Relaxed surfaces of Dy5Ru2Te2 (Cmce)

Miller indices refer to the conventional cell with roughly a = 15.7 Å, b = 7.8 Å, c = 7.7 Å. A slab's termination, or an adsorbate's site, needn't be the most stable one. Unless it was free, the lattice is the bulk crystal's, which may come from another functional.

A (100) slab with H added as an adsorbate (20 Dy, 1 H, 8 Ru and 8 Te atoms), relaxed in r2SCAN with the first 18 atoms held:
37
Lattice="7.6717 0 0 0 7.7193 0 0 0 29.7473" pbc="T T F"
Te 0 0 6.414
Te 3.836 3.86 6.414
Dy 2.402 1.452 7.87
Dy 6.237 2.407 7.87
Dy 1.434 5.312 7.87
Dy 5.27 6.267 7.87
Dy 0 0 9.745
Ru 4.73 0.918 9.666
Ru 0.894 2.941 9.666
Dy 3.836 3.86 9.745
Ru 6.778 4.778 9.666
Ru 2.942 6.801 9.666
Dy 2.56 1.299 11.546
Dy 6.396 2.561 11.546
Dy 1.276 5.158 11.546
Dy 5.112 6.421 11.546
Te 0 0 13.007
Te 3.836 3.86 13.007
Te 3.839 0.009 14.251
Te 7.664 3.874 14.255
Dy 2.564 5.165 15.647
Dy 5.097 2.579 15.716
Dy 1.204 1.251 15.751
Dy 6.45 6.513 15.757
Ru 6.672 1.026 17.544
Dy 0.044 3.888 17.526
Dy 3.814 7.681 17.53
Ru 2.943 2.936 17.592
Ru 4.741 4.776 17.595
Ru 1.058 6.651 17.659
Dy 1.363 1.345 19.363
Dy 5.288 2.392 19.395
Dy 6.34 6.343 19.369
H 0.943 6.784 19.408
Dy 2.558 5.164 19.506
Te 0.038 3.8 20.834
Te 3.901 7.686 20.84

A (100) slab with H added as an adsorbate (20 Dy, 1 H, 8 Ru and 8 Te atoms), relaxed in r2SCAN with the first 18 atoms held:
37
Lattice="7.6717 0 0 0 7.7193 0 0 0 29.7473" pbc="T T F"
Te 0 0 6.414
Te 3.836 3.86 6.414
Dy 2.402 1.452 7.87
Dy 6.237 2.407 7.87
Dy 1.434 5.312 7.87
Dy 5.27 6.267 7.87
Dy 0 0 9.745
Ru 4.73 0.918 9.666
Ru 0.894 2.941 9.666
Dy 3.836 3.86 9.745
Ru 6.778 4.778 9.666
Ru 2.942 6.801 9.666
Dy 2.56 1.299 11.546
Dy 6.396 2.561 11.546
Dy 1.276 5.158 11.546
Dy 5.112 6.421 11.546
Te 0 0 13.007
Te 3.836 3.86 13.007
Te 3.872 0.002 14.244
Te 7.636 3.926 14.241
Dy 1.312 1.376 15.569
Dy 5.11 2.594 15.741
Dy 2.566 5.186 15.733
Dy 6.459 6.52 15.776
Ru 2.788 2.833 17.494
Ru 4.696 4.783 17.544
Dy 3.794 0.019 17.568
Ru 6.904 1.04 17.563
Dy 7.655 3.861 17.564
Ru 0.984 6.941 17.568
Dy 6.348 6.419 19.315
Dy 5.088 2.603 19.442
Dy 2.545 5.175 19.456
Dy 1.524 1.588 19.61
H 3.084 3.153 20.371
Te 7.561 3.977 20.823
Te 3.911 7.663 20.819

A (100) slab with CO added as an adsorbate (1 C, 20 Dy, 1 O, 8 Ru and 8 Te atoms), relaxed in r2SCAN with the first 18 atoms held:
38
Lattice="7.6717 0 0 0 7.7193 0 0 0 29.7473" pbc="T T F"
Te 0 0 6.414
Te 3.836 3.86 6.414
Dy 2.402 1.452 7.87
Dy 6.237 2.407 7.87
Dy 1.434 5.312 7.87
Dy 5.27 6.267 7.87
Dy 0 0 9.745
Ru 4.73 0.918 9.666
Ru 0.894 2.941 9.666
Dy 3.836 3.86 9.745
Ru 6.778 4.778 9.666
Ru 2.942 6.801 9.666
Dy 2.56 1.299 11.546
Dy 6.396 2.561 11.546
Dy 1.276 5.158 11.546
Dy 5.112 6.421 11.546
Te 0 0 13.007
Te 3.836 3.86 13.007
Te 3.864 0.061 14.24
Te 7.637 3.874 14.251
Dy 2.55 5.215 15.558
Dy 1.222 1.244 15.756
Dy 5.105 2.597 15.761
Dy 6.465 6.52 15.788
Ru 1.094 6.65 17.443
Ru 6.738 0.996 17.536
Dy 0.065 3.871 17.513
Dy 3.832 7.704 17.523
Ru 2.843 3.094 17.712
Ru 4.545 4.906 17.698
Dy 5.153 2.548 19.328
C 0.669 7.085 19.34
O 7.315 0.38 19.52
Dy 1.552 1.556 19.696
Dy 6.147 6.186 19.652
Dy 2.274 5.471 19.761
Te 3.939 0.153 20.986
Te 7.534 3.802 20.965

A (100) slab (20 Dy, 8 Ru and 8 Te atoms), relaxed in r2SCAN with the first 18 atoms held:
36
Lattice="7.6717 0 0 0 7.7193 0 0 0 29.7473" pbc="T T F"
Te 0 0 6.414
Te 3.836 3.86 6.414
Dy 2.402 1.452 7.87
Dy 6.237 2.407 7.87
Dy 1.434 5.312 7.87
Dy 5.27 6.267 7.87
Dy 0 0 9.745
Ru 4.73 0.918 9.666
Ru 0.894 2.941 9.666
Dy 3.836 3.86 9.745
Ru 6.778 4.778 9.666
Ru 2.942 6.801 9.666
Dy 2.56 1.299 11.546
Dy 6.396 2.561 11.546
Dy 1.276 5.158 11.546
Dy 5.112 6.421 11.546
Te 0 0 13.007
Te 3.836 3.86 13.007
Te 0.002 3.855 14.239
Te 3.837 7.716 14.239
Dy 1.278 1.294 15.701
Dy 5.116 2.553 15.698
Dy 2.561 5.154 15.699
Dy 6.395 6.413 15.698
Dy 0 3.855 17.5
Dy 3.837 7.714 17.499
Ru 6.777 0.912 17.58
Ru 2.944 2.937 17.581
Ru 4.73 4.772 17.581
Ru 0.893 6.797 17.58
Dy 1.438 1.451 19.373
Dy 5.274 2.397 19.374
Dy 2.401 5.31 19.374
Dy 6.234 6.257 19.375
Te 0.001 3.855 20.831
Te 3.836 7.715 20.832
